Relaxed crystal structures

Sr3IrN3 (P63/m), relaxed in r2SCAN:
{"group": "P6_3/m", "cell": {"a": 7.696, "c": 5.294}, "sites": [["Sr", "6h", 0.3623, 0.0973, 0.25], ["Ir", "2c", "1/3", "2/3", 0.25], ["N", "6h", 0.1059, 0.6992, 0.25]]}

CaTaN2 (R-3m), relaxed in PBEsol:
{"group": "R-3m", "cell": {"a": 3.143, "c": 16.543}, "sites": [["Ca", "3a", 0, 0, 0], ["Ta", "3b", 0, 0, 0.5], ["N", "6c", 0, 0, 0.238]]}
